Relaxed structures from a DFT study of the bcc W(110) / 1 atomic plane of rock-salt TiN(001) / bcc W(110) junction

They can include metastable forms and reference structures, such as a clean host or a free molecule. Learned potentials proposed many of the starting structures, and made any amorphous part.

The stack (N12Ti12W150), relaxed in r2SCAN under constraints:
174
Lattice="8.3103 0 0 3.8502 12.8571 0 0 0 36" pbc="T T F"
W 6.777 0.429 6.5
W 3.709 1.286 6.5
W 0.642 2.143 6.5
W 5.885 3 6.5
W 2.817 3.857 6.5
W 8.06 4.714 6.5
W 4.993 5.571 6.5
W 1.925 6.429 6.5
W 7.168 7.286 6.5
W 4.101 8.143 6.5
W 9.343 9 6.5
W 6.276 9.857 6.5
W 3.209 10.714 6.5
W 8.451 11.571 6.5
W 5.384 12.428 6.5
W 0 0 8.738
W 5.243 0.857 8.738
W 2.175 1.714 8.738
W 7.418 2.571 8.738
W 4.351 3.429 8.738
W 1.283 4.286 8.738
W 6.526 5.143 8.738
W 3.459 6 8.738
W 8.702 6.857 8.738
W 5.634 7.714 8.738
W 2.567 8.571 8.738
W 7.81 9.429 8.738
W 4.742 10.286 8.738
W 9.985 11.143 8.738
W 6.918 12 8.738
W 6.79 0.42 10.977
W 3.712 1.283 10.977
W 8.947 2.138 10.972
W 5.884 2.998 10.972
W 2.812 3.859 10.974
W 8.05 4.718 10.968
W 4.987 5.581 10.972
W 10.229 6.435 10.983
W 7.165 7.296 10.991
W 4.103 8.15 10.989
W 9.343 9.003 10.985
W 6.279 9.86 10.99
W 3.215 10.709 10.991
W 8.46 11.564 10.984
W 5.393 12.419 10.982
W 5.264 0.852 13.185
W 2.171 1.709 13.184
W 7.422 2.583 13.197
W 4.356 3.462 13.19
W 9.573 4.274 13.191
W 6.496 5.141 13.205
W 3.443 6 13.206
W 8.671 6.851 13.2
W 5.622 7.711 13.219
W 10.857 8.566 13.226
W 6.935 11.981 13.239
W 3.865 12.839 13.228
W 7.812 9.431 13.265
W 4.755 10.28 13.255
W 9.997 11.119 13.256
W 3.802 1.38 15.301
W 6.836 0.525 15.383
W 2.749 3.78 15.384
W 10.134 6.291 15.405
W 7.063 7.177 15.438
W 4.005 8.13 15.399
W 0.663 2.128 15.478
W 5.854 3.039 15.455
W 7.991 4.669 15.451
W 4.832 5.604 15.539
W 3.261 10.741 15.549
W 8.532 11.594 15.515
W 5.514 12.478 15.454
W 9.307 8.84 15.552
W 6.268 9.739 15.582
N 3.424 0.002 16.761
N 8.058 10.094 16.847
N 10.267 11.947 16.84
N 3.02 5.289 16.898
N 2.803 9.117 16.85
N 4.964 11.065 16.863
Ti 2.348 1.592 17.684
Ti 7.331 2.632 17.686
Ti 5.204 0.587 17.81
Ti 4.308 3.774 17.755
Ti 9.623 4.405 17.785
Ti 6.804 5.502 17.767
Ti 2.679 7.214 17.784
Ti 7.419 8.539 17.949
Ti 3.752 12.494 17.905
Ti 4.59 9.41 18
Ti 9.841 10.311 17.98
Ti 6.688 11.429 18.037
N 1.697 0.238 18.949
N 6.997 1.109 18.905
N 3.987 2.054 18.864
N 6.152 3.919 18.876
N 8.442 5.702 18.922
N 5.756 7.899 18.92
W 8.782 1.641 20.122
W 5.694 2.346 20.183
W 2.717 3.352 20.156
W 7.872 4.135 20.221
W 10.059 5.919 20.235
W 7.109 6.824 20.239
W 4.095 7.531 20.189
W 9.274 8.481 20.243
W 3.436 0.631 20.267
W 4.944 4.993 20.285
W 3.085 10.088 20.266
W 8.304 10.983 20.279
W 10.426 12.583 20.347
W 6.198 9.373 20.37
W 5.153 11.746 20.406
W 1.142 3.693 22.45
W 5.082 0.275 22.498
W 2.011 1.141 22.475
W 7.269 1.986 22.469
W 4.197 2.837 22.459
W 6.392 4.556 22.472
W 3.328 5.41 22.481
W 8.578 6.257 22.494
W 5.497 7.126 22.508
W 2.434 7.968 22.498
W 7.678 8.826 22.519
W 4.583 9.662 22.536
W 9.834 10.527 22.523
W 6.775 11.416 22.545
W 3.688 12.281 22.514
W 3.552 0.702 24.734
W 0.485 1.555 24.73
W 5.73 2.414 24.716
W 2.662 3.26 24.718
W 7.912 4.115 24.722
W 4.836 4.97 24.723
W 1.779 5.824 24.721
W 7.021 6.679 24.73
W 3.95 7.536 24.737
W 9.203 8.393 24.739
W 6.131 9.258 24.744
W 3.059 10.121 24.737
W 8.306 10.974 24.742
W 5.233 11.837 24.738
W 10.466 12.696 24.738
W 5.093 0.259 26.974
W 2.026 1.116 26.974
W 7.268 1.973 26.974
W 4.201 2.83 26.974
W 1.134 3.687 26.974
W 6.376 4.544 26.974
W 3.309 5.401 26.974
W 8.552 6.259 26.974
W 5.484 7.116 26.974
W 2.417 7.973 26.974
W 7.66 8.83 26.974
W 4.592 9.687 26.974
W 9.835 10.544 26.974
W 6.768 11.401 26.974
W 3.7 12.259 26.974
W 3.559 0.687 29.212
W 0.492 1.544 29.212
W 5.735 2.401 29.212
W 2.667 3.259 29.212
W 7.91 4.116 29.212
W 4.843 4.973 29.212
W 1.775 5.83 29.212
W 7.018 6.687 29.212
W 3.951 7.544 29.212
W 9.194 8.401 29.212
W 6.126 9.259 29.212
W 3.059 10.116 29.212
W 8.301 10.973 29.212
W 5.234 11.83 29.212
W 10.477 12.687 29.212

The stack (N12Ti12W150), relaxed in r2SCAN under constraints:
174
Lattice="8.3103 0 0 3.8502 12.8571 0 0 0 36" pbc="T T F"
W 6.777 0.429 6.5
W 3.709 1.286 6.5
W 0.642 2.143 6.5
W 5.885 3 6.5
W 2.817 3.857 6.5
W 8.06 4.714 6.5
W 4.993 5.571 6.5
W 1.925 6.429 6.5
W 7.168 7.286 6.5
W 4.101 8.143 6.5
W 9.343 9 6.5
W 6.276 9.857 6.5
W 3.209 10.714 6.5
W 8.451 11.571 6.5
W 5.384 12.428 6.5
W 0 0 8.738
W 5.243 0.857 8.738
W 2.175 1.714 8.738
W 7.418 2.571 8.738
W 4.351 3.429 8.738
W 1.283 4.286 8.738
W 6.526 5.143 8.738
W 3.459 6 8.738
W 8.702 6.857 8.738
W 5.634 7.714 8.738
W 2.567 8.571 8.738
W 7.81 9.429 8.738
W 4.742 10.286 8.738
W 9.985 11.143 8.738
W 6.918 12 8.738
W 6.791 0.422 10.977
W 3.711 1.284 10.976
W 8.946 2.14 10.972
W 5.884 2.999 10.974
W 2.809 3.858 10.974
W 8.049 4.72 10.971
W 4.988 5.58 10.974
W 10.227 6.434 10.984
W 7.165 7.294 10.992
W 4.104 8.147 10.988
W 9.344 9.003 10.981
W 6.279 9.857 10.99
W 3.216 10.708 10.989
W 8.461 11.564 10.982
W 5.393 12.418 10.978
W 5.266 0.853 13.182
W 2.167 1.704 13.181
W 7.423 2.59 13.204
W 4.356 3.46 13.189
W 9.565 4.279 13.192
W 6.501 5.14 13.214
W 3.434 5.99 13.204
W 8.671 6.858 13.207
W 5.618 7.703 13.224
W 10.861 8.565 13.222
W 6.936 11.981 13.235
W 3.869 12.843 13.224
W 7.81 9.43 13.256
W 4.756 10.277 13.252
W 10 11.121 13.252
W 3.802 1.373 15.298
W 6.845 0.538 15.374
W 2.73 3.752 15.37
W 10.156 6.289 15.416
W 7.037 7.183 15.449
W 3.977 8.126 15.392
W 0.653 2.141 15.483
W 5.851 3.043 15.46
W 7.974 4.701 15.475
W 9.314 8.847 15.536
W 3.288 10.752 15.545
W 8.542 11.591 15.5
W 5.519 12.466 15.456
W 4.803 5.582 15.564
W 6.297 9.733 15.566
N 2.809 9.15 16.827
N 8.064 10.089 16.843
N 10.287 11.969 16.814
N 7.283 12.845 16.759
N 3.052 5.261 16.868
N 4.991 11.023 16.867
Ti 2.35 1.585 17.679
Ti 7.332 2.729 17.713
Ti 4.274 3.734 17.748
Ti 5.22 0.604 17.794
Ti 1.399 4.455 17.776
Ti 6.426 5.678 17.841
Ti 2.287 7.464 17.918
Ti 7.643 8.417 17.944
Ti 4.662 9.278 17.946
Ti 3.789 12.496 17.892
Ti 9.852 10.38 17.954
Ti 6.711 11.383 18.012
N 1.713 0.205 18.948
N 7.022 1.11 18.874
N 3.996 2.011 18.861
N 6.122 3.925 18.88
N 8.877 6.91 18.871
N 5.866 7.735 18.851
W 8.79 1.604 20.106
W 4.16 7.439 20.148
W 5.706 2.299 20.166
W 2.703 3.31 20.154
W 7.861 4.141 20.191
W 7.183 6.725 20.247
W 3.126 10.028 20.236
W 3.453 0.582 20.255
W 4.931 4.919 20.326
W 1.781 5.825 20.294
W 9.336 8.451 20.303
W 6.239 9.278 20.313
W 8.327 10.935 20.266
W 10.46 12.541 20.315
W 5.191 11.683 20.384
W 7.296 1.941 22.449
W 1.167 3.635 22.45
W 5.115 0.225 22.478
W 2.04 1.086 22.464
W 4.217 2.777 22.457
W 6.429 4.504 22.479
W 3.352 5.355 22.497
W 8.613 6.209 22.51
W 5.526 7.068 22.504
W 2.478 7.915 22.495
W 7.709 8.776 22.5
W 4.62 9.602 22.503
W 9.875 10.487 22.516
W 6.806 11.357 22.52
W 3.722 12.232 22.488
W 3.583 0.647 24.722
W 0.515 1.503 24.718
W 5.763 2.36 24.706
W 2.693 3.207 24.714
W 7.943 4.063 24.718
W 4.873 4.918 24.717
W 1.812 5.774 24.721
W 7.055 6.633 24.725
W 3.99 7.492 24.735
W 9.238 8.349 24.734
W 6.165 9.212 24.731
W 3.096 10.074 24.721
W 8.34 10.925 24.727
W 5.265 11.785 24.722
W 10.5 12.649 24.724
W 5.127 0.21 26.964
W 2.059 1.067 26.964
W 7.302 1.924 26.964
W 4.235 2.781 26.964
W 1.167 3.638 26.964
W 6.41 4.496 26.964
W 3.343 5.353 26.964
W 8.586 6.21 26.964
W 5.518 7.067 26.964
W 2.451 7.924 26.964
W 7.694 8.781 26.964
W 4.626 9.638 26.964
W 9.869 10.495 26.964
W 6.802 11.353 26.964
W 3.734 12.21 26.964
W 3.593 0.638 29.203
W 0.526 1.496 29.203
W 5.768 2.353 29.203
W 2.701 3.21 29.203
W 7.944 4.067 29.203
W 4.876 4.924 29.203
W 1.809 5.781 29.203
W 7.052 6.638 29.203
W 3.984 7.496 29.203
W 9.227 8.353 29.203
W 6.16 9.21 29.203
W 3.092 10.067 29.203
W 8.335 10.924 29.203
W 5.268 11.781 29.203
W 10.511 12.638 29.203

The stack (N12Ti12W150), relaxed in r2SCAN under constraints:
174
Lattice="8.3103 0 0 3.8502 12.8571 0 0 0 36" pbc="T T F"
W 6.777 0.429 6.5
W 3.709 1.286 6.5
W 0.642 2.143 6.5
W 5.885 3 6.5
W 2.817 3.857 6.5
W 8.06 4.714 6.5
W 4.993 5.571 6.5
W 1.925 6.429 6.5
W 7.168 7.286 6.5
W 4.101 8.143 6.5
W 9.343 9 6.5
W 6.276 9.857 6.5
W 3.209 10.714 6.5
W 8.451 11.571 6.5
W 5.384 12.428 6.5
W 0 0 8.738
W 5.243 0.857 8.738
W 2.175 1.714 8.738
W 7.418 2.571 8.738
W 4.351 3.429 8.738
W 1.283 4.286 8.738
W 6.526 5.143 8.738
W 3.459 6 8.738
W 8.702 6.857 8.738
W 5.634 7.714 8.738
W 2.567 8.571 8.738
W 7.81 9.429 8.738
W 4.742 10.286 8.738
W 9.985 11.143 8.738
W 6.918 12 8.738
W 6.777 0.43 10.975
W 3.709 1.296 10.975
W 8.944 2.154 10.98
W 5.877 3.011 10.988
W 2.818 3.866 10.99
W 8.058 4.719 10.992
W 4.988 5.564 10.999
W 1.927 6.42 10.991
W 7.168 7.275 10.979
W 4.101 8.133 10.982
W 9.351 8.991 10.977
W 6.283 9.851 10.966
W 3.211 10.71 10.967
W 8.456 11.57 10.975
W 5.386 12.432 10.978
W 5.245 0.863 13.203
W 2.167 1.734 13.207
W 7.395 2.583 13.215
W 9.588 4.293 13.249
W 8.718 6.851 13.222
W 5.647 7.707 13.195
W 2.565 8.565 13.2
W 7.823 9.409 13.205
W 4.748 10.276 13.197
W 9.986 11.13 13.21
W 6.921 11.989 13.162
W 12.153 12.849 13.177
W 4.342 3.448 13.257
W 6.514 5.153 13.276
W 3.479 5.998 13.262
W 3.642 1.167 15.33
W 6.75 0.44 15.432
W 8.888 2.031 15.366
W 4.163 8.16 15.423
W 6.362 9.955 15.359
W 3.279 10.798 15.393
W 8.491 11.552 15.446
W 5.382 12.42 15.431
W 5.79 3.028 15.522
W 8.029 4.607 15.487
W 10.166 6.472 15.476
W 7.195 7.304 15.456
W 9.498 9.025 15.526
W 2.799 3.914 15.557
W 4.943 5.621 15.643
N 8.514 6.22 16.734
N 5.866 8.45 16.74
N 4.001 2.545 16.772
N 1.031 3.436 16.797
N 2.884 9.227 16.831
Ti 5.185 0.933 17.664
Ti 4.641 9.844 17.745
Ti 9.951 10.778 17.712
Ti 6.855 11.813 17.724
Ti 12.119 12.738 17.72
Ti 2.228 2.01 17.808
Ti 7.526 8.983 17.782
Ti 7.557 2.89 17.886
Ti 9.642 5.043 17.946
Ti 6.914 5.928 17.944
N 4.936 5.951 17.868
Ti 3.36 7.19 17.877
Ti 4.582 3.974 18.032
N 8.163 10.575 18.845
N 10.34 12.432 18.838
N 3.462 0.527 18.863
N 8.734 1.442 18.882
N 5.746 2.338 18.947
N 5.076 11.521 18.862
W 5.07 6.167 20.074
W 1.716 0.194 20.168
W 6.984 1.06 20.197
W 2.951 4.443 20.239
W 10.287 6.978 20.24
W 9.342 9.462 20.249
W 6.328 10.298 20.153
W 11.617 11.182 20.152
W 8.637 12.116 20.151
W 3.981 1.948 20.258
W 0.872 2.819 20.342
W 8.198 5.283 20.274
W 7.225 7.739 20.258
W 4.116 8.628 20.251
W 6.114 3.715 20.376
W 8.474 0.571 22.443
W 7.949 10.013 22.446
W 4.889 10.876 22.441
W 10.138 11.728 22.431
W 7.078 12.576 22.413
W 5.412 1.442 22.469
W 2.349 2.294 22.486
W 7.583 3.152 22.511
W 4.501 4.052 22.483
W 9.752 4.884 22.508
W 6.666 5.749 22.515
W 3.596 6.587 22.476
W 8.838 7.436 22.495
W 5.753 8.294 22.467
W 11.004 9.159 22.473
W 1.69 0.159 24.704
W 6.936 1.012 24.709
W 3.872 1.874 24.706
W 9.114 2.73 24.716
W 6.036 3.592 24.719
W 2.969 4.452 24.722
W 8.208 5.308 24.718
W 5.136 6.171 24.714
W 10.382 7.03 24.712
W 7.313 7.893 24.706
W 4.25 8.744 24.698
W 9.496 9.599 24.699
W 6.427 10.458 24.696
W 11.673 11.31 24.699
W 8.604 12.162 24.694
W 8.463 0.596 26.948
W 5.396 1.453 26.948
W 2.328 2.311 26.948
W 7.571 3.168 26.948
W 4.504 4.025 26.948
W 9.747 4.882 26.948
W 6.679 5.739 26.948
W 3.612 6.596 26.948
W 8.855 7.453 26.948
W 5.787 8.311 26.948
W 11.03 9.168 26.948
W 7.963 10.025 26.948
W 4.895 10.882 26.948
W 10.138 11.739 26.948
W 7.071 12.596 26.948
W 1.687 0.168 29.187
W 6.929 1.025 29.187
W 3.862 1.882 29.187
W 9.105 2.739 29.187
W 6.037 3.596 29.187
W 2.97 4.453 29.187
W 8.213 5.311 29.187
W 5.145 6.168 29.187
W 10.388 7.025 29.187
W 7.321 7.882 29.187
W 4.253 8.739 29.187
W 9.496 9.596 29.187
W 6.429 10.453 29.187
W 11.672 11.311 29.187
W 8.604 12.168 29.187

The stack (N12Ti12W150), relaxed in r2SCAN under constraints:
174
Lattice="8.3103 0 0 3.8502 12.8571 0 0 0 36" pbc="T T F"
W 6.777 0.429 6.5
W 3.709 1.286 6.5
W 0.642 2.143 6.5
W 5.885 3 6.5
W 2.817 3.857 6.5
W 8.06 4.714 6.5
W 4.993 5.571 6.5
W 1.925 6.429 6.5
W 7.168 7.286 6.5
W 4.101 8.143 6.5
W 9.343 9 6.5
W 6.276 9.857 6.5
W 3.209 10.714 6.5
W 8.451 11.571 6.5
W 5.384 12.428 6.5
W 0 0 8.738
W 5.243 0.857 8.738
W 2.175 1.714 8.738
W 7.418 2.571 8.738
W 4.351 3.429 8.738
W 1.283 4.286 8.738
W 6.526 5.143 8.738
W 3.459 6 8.738
W 8.702 6.857 8.738
W 5.634 7.714 8.738
W 2.567 8.571 8.738
W 7.81 9.429 8.738
W 4.742 10.286 8.738
W 9.985 11.143 8.738
W 6.918 12 8.738
W 6.779 0.417 10.981
W 3.715 1.272 10.976
W 0.654 2.133 10.97
W 5.886 2.992 10.968
W 2.82 3.859 10.966
W 8.066 4.71 10.96
W 4.989 5.576 10.969
W 10.234 6.44 10.975
W 7.168 7.3 10.976
W 4.091 8.153 10.988
W 9.34 9.011 10.998
W 6.274 9.865 10.994
W 11.513 10.715 10.993
W 8.446 11.566 10.999
W 5.385 12.418 10.992
W 5.246 0.837 13.232
W 2.191 1.704 13.206
W 7.439 2.56 13.166
W 4.345 3.422 13.176
W 1.303 4.295 13.182
W 6.538 5.157 13.158
W 3.447 6.01 13.211
W 8.709 6.84 13.188
W 5.613 7.716 13.202
W 10.855 8.583 13.244
W 3.849 12.836 13.247
W 7.792 9.416 13.258
W 4.725 10.279 13.257
W 9.971 11.142 13.27
W 6.914 11.989 13.265
W 5.979 3.085 15.293
W 3.807 1.351 15.45
W 0.711 2.247 15.354
W 8.077 4.709 15.419
W 4.982 5.459 15.371
W 7.111 7.231 15.396
W 6.801 0.464 15.489
W 2.838 3.865 15.476
W 10.207 6.4 15.455
W 4.123 8 15.513
W 9.226 8.884 15.453
W 6.094 9.832 15.524
W 5.381 12.494 15.528
W 11.389 10.595 15.555
W 8.37 11.455 15.588
N 8.536 0.87 16.804
N 5.557 1.726 16.762
N 5.536 6.86 16.839
N 4.82 10.984 16.829
N 10.109 11.851 16.849
N 7.071 12.805 16.859
Ti 4.487 3.33 17.679
Ti 9.5 4.501 17.739
Ti 6.644 5.335 17.745
Ti 7.346 2.338 17.8
Ti 3.749 6.23 17.775
Ti 6.788 8.257 17.828
Ti 2.02 1.422 17.9
Ti 4.922 0.307 18.02
Ti 4.125 9.422 17.986
Ti 9.618 10.208 17.966
Ti 6.58 11.181 18.009
Ti 11.853 12.205 17.989
N 9.128 2.881 18.885
N 6.118 3.737 18.879
N 8.3 5.655 18.913
N 10.765 8.763 18.936
N 7.769 9.663 18.901
N 3.79 1.987 18.951
W 2.563 3.377 20.134
W 7.793 4.057 20.196
W 4.813 5.082 20.153
W 9.939 5.902 20.21
W 3.743 7.6 20.239
W 9.101 8.51 20.199
W 6.041 9.27 20.237
W 8.646 1.476 20.341
W 5.5 2.355 20.269
W 7.014 6.718 20.263
W 5.108 11.843 20.28
W 10.339 12.734 20.294
W 3.362 0.62 20.397
W 11.287 10.261 20.363
W 8.208 11.084 20.355
W 4.974 0.295 22.545
W 1.897 1.168 22.515
W 7.146 2.019 22.504
W 4.077 2.875 22.486
W 9.339 3.73 22.475
W 6.25 4.572 22.458
W 3.206 5.431 22.453
W 8.449 6.289 22.477
W 5.373 7.143 22.485
W 10.618 7.994 22.501
W 7.546 8.852 22.518
W 4.481 9.704 22.52
W 9.712 10.563 22.523
W 6.631 11.398 22.535
W 11.886 12.285 22.551
W 3.436 0.719 24.744
W 8.674 1.583 24.747
W 5.608 2.441 24.741
W 2.544 3.297 24.734
W 7.789 4.154 24.723
W 4.72 5 24.723
W 9.97 5.856 24.725
W 6.893 6.706 24.725
W 3.832 7.562 24.73
W 9.073 8.419 24.735
W 6.006 9.276 24.747
W 11.252 10.134 24.749
W 5.113 11.863 24.744
W 10.358 12.717 24.749
W 8.182 10.999 24.752
W 4.974 0.285 26.98
W 1.906 1.143 26.98
W 7.149 2 26.98
W 4.082 2.857 26.98
W 9.325 3.714 26.98
W 6.257 4.571 26.98
W 3.19 5.428 26.98
W 8.433 6.285 26.98
W 5.365 7.143 26.98
W 10.608 8 26.98
W 7.541 8.857 26.98
W 4.473 9.714 26.98
W 9.716 10.571 26.98
W 6.649 11.428 26.98
W 11.891 12.285 26.98
W 3.44 0.714 29.218
W 8.683 1.571 29.218
W 5.615 2.428 29.218
W 2.548 3.285 29.218
W 7.791 4.143 29.218
W 4.723 5 29.218
W 9.966 5.857 29.218
W 6.899 6.714 29.218
W 3.831 7.571 29.218
W 9.074 8.428 29.218
W 6.007 9.285 29.218
W 11.25 10.143 29.218
W 8.182 11 29.218
W 5.115 11.857 29.218
W 10.358 12.714 29.218

The stack (N12Ti12W150), relaxed in r2SCAN under constraints:
174
Lattice="8.3103 0 0 3.8502 12.8571 0 0 0 36" pbc="T T F"
W 6.777 0.429 6.5
W 3.709 1.286 6.5
W 0.642 2.143 6.5
W 5.885 3 6.5
W 2.817 3.857 6.5
W 8.06 4.714 6.5
W 4.993 5.571 6.5
W 1.925 6.429 6.5
W 7.168 7.286 6.5
W 4.101 8.143 6.5
W 9.343 9 6.5
W 6.276 9.857 6.5
W 3.209 10.714 6.5
W 8.451 11.571 6.5
W 5.384 12.428 6.5
W 0 0 8.738
W 5.243 0.857 8.738
W 2.175 1.714 8.738
W 7.418 2.571 8.738
W 4.351 3.429 8.738
W 1.283 4.286 8.738
W 6.526 5.143 8.738
W 3.459 6 8.738
W 8.702 6.857 8.738
W 5.634 7.714 8.738
W 2.567 8.571 8.738
W 7.81 9.429 8.738
W 4.742 10.286 8.738
W 9.985 11.143 8.738
W 6.918 12 8.738
W 6.776 0.433 10.974
W 3.701 1.292 10.974
W 8.939 2.152 10.977
W 5.876 3.01 10.984
W 2.808 3.862 10.978
W 8.056 4.72 10.982
W 4.99 5.57 10.989
W 1.929 6.426 10.989
W 7.172 7.277 10.983
W 4.111 8.137 10.98
W 9.353 8.994 10.983
W 6.285 9.849 10.977
W 3.215 10.708 10.976
W 8.453 11.568 10.973
W 5.383 12.429 10.984
W 8.305 0.006 13.178
W 5.235 0.854 13.194
W 2.152 1.735 13.212
W 7.397 2.595 13.232
W 4.325 3.429 13.223
W 9.582 4.292 13.237
W 6.526 5.152 13.242
W 3.459 5.997 13.226
W 8.714 6.851 13.221
W 5.64 7.706 13.226
W 2.597 8.566 13.224
W 7.824 9.413 13.22
W 4.756 10.268 13.225
W 9.992 11.146 13.199
W 6.917 11.984 13.179
W 3.621 1.172 15.332
W 6.736 0.443 15.439
W 8.854 2.068 15.401
W 4.986 5.544 15.425
W 10.217 6.44 15.438
W 6.362 9.924 15.426
W 3.288 10.834 15.375
W 8.468 11.562 15.444
W 5.37 12.438 15.446
W 5.715 2.934 15.47
W 7.317 7.327 15.498
W 9.524 9.084 15.459
W 2.708 3.926 15.553
W 7.93 4.688 15.584
W 4.254 8.057 15.554
N 3.977 2.561 16.77
N 9.292 3.506 16.841
N 8.989 7.546 16.824
N 2.918 9.427 16.796
N 6.199 4.486 16.854
N 5.951 8.361 16.864
Ti 5.152 0.964 17.689
Ti 9.902 10.923 17.719
Ti 6.826 11.852 17.736
Ti 6.193 6.446 17.845
Ti 7.747 8.963 17.817
Ti 4.725 9.802 17.8
Ti 12.121 12.815 17.757
Ti 2.202 2.085 17.851
Ti 7.491 3.139 17.947
Ti 9.711 5.143 17.941
Ti 4.604 3.953 18.019
Ti 10.594 8.019 17.96
N 3.425 0.581 18.88
N 8.692 1.53 18.897
N 8.125 10.658 18.874
N 5.068 11.549 18.872
N 10.335 12.505 18.872
N 5.717 2.415 18.955
W 1.708 0.236 20.188
W 6.962 1.126 20.22
W 2.918 4.485 20.239
W 8.13 5.354 20.24
W 9.35 9.483 20.218
W 6.333 10.353 20.195
W 11.615 11.212 20.155
W 8.634 12.177 20.181
W 3.95 1.99 20.287
W 4.985 6.182 20.258
W 7.156 7.798 20.264
W 4.095 8.658 20.287
W 9.133 2.89 20.366
W 6.051 3.768 20.441
W 10.269 6.974 20.367
W 10.1 11.768 22.448
W 7.043 12.626 22.44
W 8.434 0.618 22.459
W 5.378 1.485 22.506
W 2.312 2.339 22.509
W 7.55 3.21 22.54
W 4.454 4.07 22.547
W 6.646 5.8 22.549
W 3.564 6.621 22.544
W 8.79 7.492 22.535
W 5.722 8.35 22.506
W 10.975 9.205 22.503
W 7.915 10.062 22.474
W 4.851 10.921 22.464
W 9.709 4.92 22.553
W 1.654 0.201 24.731
W 6.901 1.057 24.735
W 3.834 1.912 24.742
W 7.281 7.939 24.744
W 4.217 8.792 24.734
W 9.464 9.648 24.734
W 6.395 10.503 24.723
W 11.641 11.355 24.728
W 8.571 12.206 24.727
W 9.077 2.769 24.751
W 6.001 3.636 24.757
W 2.927 4.491 24.763
W 8.171 5.351 24.755
W 5.103 6.214 24.752
W 10.346 7.075 24.754
W 8.426 0.639 26.983
W 5.359 1.496 26.983
W 2.291 2.353 26.983
W 7.534 3.211 26.983
W 4.467 4.068 26.983
W 9.71 4.925 26.983
W 6.642 5.782 26.983
W 3.575 6.639 26.983
W 8.818 7.496 26.983
W 5.75 8.353 26.983
W 10.993 9.211 26.983
W 7.926 10.068 26.983
W 4.858 10.925 26.983
W 10.101 11.782 26.983
W 7.034 12.639 26.983
W 1.65 0.211 29.221
W 6.893 1.068 29.221
W 3.825 1.925 29.221
W 9.068 2.782 29.221
W 6.001 3.639 29.221
W 2.933 4.496 29.221
W 8.176 5.353 29.221
W 5.109 6.211 29.221
W 10.351 7.068 29.221
W 7.284 7.925 29.221
W 4.217 8.782 29.221
W 9.459 9.639 29.221
W 6.392 10.496 29.221
W 11.635 11.353 29.221
W 8.567 12.211 29.221
